Relaxed structures: CaPd2GeSi

Films of CaPd2GeSi with (100) faces were cut to different thicknesses. Each has the bulk's composition, and bare surfaces. The in-plane lattice was held at the bulk's, and all atoms relaxed.

CaPd2GeSi (I4mm), relaxed in r2SCAN+SOC:
{"group": "I4mm", "cell": {"a": 4.232, "c": 10.046}, "sites": [["Ca", "2a", 0, 0, 0], ["Ge", "2a", 0, 0, 0.6167], ["Pd", "4b", 0, 0.5, 0.2549], ["Si", "2a", 0, 0, 0.3737]]}

The (100) surface of CaPd2GeSi (I4mm), 4.2 Å film, relaxed in r2SCAN:
10
Lattice="10.045 0 0 0 4.2321 0 0 0 15.0997" pbc="T T F"
Ge 1.053 2.116 6.065
Pd 2.32 0 6.368
Ca 5.306 2.116 6.683
Si 8.712 2.116 6.709
Pd 7.725 0 7.048
Pd 2.702 2.116 8.051
Ca 0.283 0 8.417
Si 3.69 0 8.391
Pd 7.343 2.116 8.732
Ge 6.075 0 9.035

The (100) surface of CaPd2GeSi (I4mm), 4.2 Å film, relaxed in PBEsol:
10
Lattice="10.0129 0 0 0 4.1995 0 0 0 15.0997" pbc="T T F"
Ge 1.095 2.1 6.096
Pd 2.343 0 6.431
Si 8.685 2.1 6.639
Ca 5.23 2.1 6.698
Pd 7.682 0 6.973
Pd 2.676 2.1 8.126
Ca 0.224 0 8.402
Si 3.678 0 8.461
Pd 7.35 2.1 8.668
Ge 6.101 0 9.004

The (100) surface of CaPd2GeSi (I4mm), 6.3 Å film, relaxed in r2SCAN:
15
Lattice="10.045 0 0 0 4.2321 0 0 0 17.1995" pbc="T T F"
Ge 1.271 2.116 6.31
Si 8.743 2.116 6.456
Ca 4.995 2.116 6.559
Pd 2.42 0 6.666
Pd 7.731 0 6.711
Ca 0.04 0 8.6
Si 3.731 0 8.6
Ge 6.139 0 8.6
Pd 2.545 2.116 8.6
Pd 7.549 2.116 8.6
Pd 2.42 0 10.534
Pd 7.731 0 10.488
Ca 4.995 2.116 10.641
Si 8.743 2.116 10.744
Ge 1.271 2.116 10.889

The (100) surface of CaPd2GeSi (I4mm), 6.3 Å film, relaxed in PBEsol:
15
Lattice="10.0129 0 0 0 4.1995 0 0 0 17.1995" pbc="T T F"
Ge 1.252 2.1 6.324
Si 8.719 2.1 6.455
Ca 4.981 2.1 6.584
Pd 2.417 0 6.676
Pd 7.701 0 6.716
Ca 0.038 0 8.6
Si 3.728 0 8.6
Ge 6.129 0 8.6
Pd 2.53 2.1 8.6
Pd 7.533 2.1 8.6
Pd 2.417 0 10.523
Pd 7.701 0 10.484
Ca 4.981 2.1 10.616
Si 8.719 2.1 10.744
Ge 1.252 2.1 10.876

The (100) surface of CaPd2GeSi (I4mm), 8.4 Å film, relaxed in r2SCAN:
20
Lattice="10.045 0 0 0 4.2321 0 0 0 19.2992" pbc="T T F"
Ge 1.244 2.116 6.262
Si 8.786 2.116 6.396
Ca 4.974 2.116 6.633
Pd 2.392 0 6.714
Pd 7.748 0 6.681
Ca 0.017 0 8.538
Si 3.75 0 8.643
Ge 6.166 0 8.586
Pd 2.58 2.116 8.603
Pd 7.552 2.116 8.562
Pd 2.529 0 10.737
Pd 7.603 0 10.697
Ge 1.143 2.116 10.713
Si 8.773 2.116 10.656
Ca 5.04 2.116 10.761
Pd 2.726 2.116 12.618
Pd 7.414 2.116 12.585
Ca 9.996 0 12.667
Si 3.763 0 12.903
Ge 6.266 0 13.037

The (100) surface of CaPd2GeSi (I4mm), 8.4 Å film, relaxed in PBEsol:
20
Lattice="10.0129 0 0 0 4.1995 0 0 0 19.2992" pbc="T T F"
Ge 1.244 2.1 6.288
Si 8.734 2.1 6.408
Pd 2.395 0 6.719
Pd 7.704 0 6.703
Ca 4.978 2.1 6.658
Ca 0.014 0 8.535
Si 3.742 0 8.646
Ge 6.155 0 8.619
Pd 2.566 2.1 8.598
Pd 7.533 2.1 8.578
Pd 2.527 0 10.722
Pd 7.572 0 10.702
Ge 1.148 2.1 10.68
Si 8.749 2.1 10.653
Ca 5.02 2.1 10.765
Ca 9.984 0 12.641
Pd 2.698 2.1 12.596
Pd 7.402 2.1 12.581
Si 3.727 0 12.891
Ge 6.25 0 13.011

The (100) surface of CaPd2GeSi (I4mm), 8.4 Å film, relaxed in r2SCAN+SOC:
20
Lattice="10.0457 0 0 0 4.232 0 0 0 19.2992" pbc="T T F"
Ge 1.243 2.116 6.265
Si 8.785 2.116 6.397
Ca 4.976 2.116 6.63
Pd 2.393 0 6.713
Pd 7.747 0 6.683
Ca 0.017 0 8.538
Si 3.751 0 8.642
Ge 6.167 0 8.588
Pd 2.581 2.116 8.603
Pd 7.553 2.116 8.565
Pd 2.53 0 10.735
Pd 7.603 0 10.697
Ge 1.144 2.116 10.711
Si 8.774 2.116 10.658
Ca 5.04 2.116 10.761
Pd 2.724 2.116 12.617
Pd 7.416 2.116 12.586
Ca 9.998 0 12.669
Si 3.762 0 12.902
Ge 6.266 0 13.035
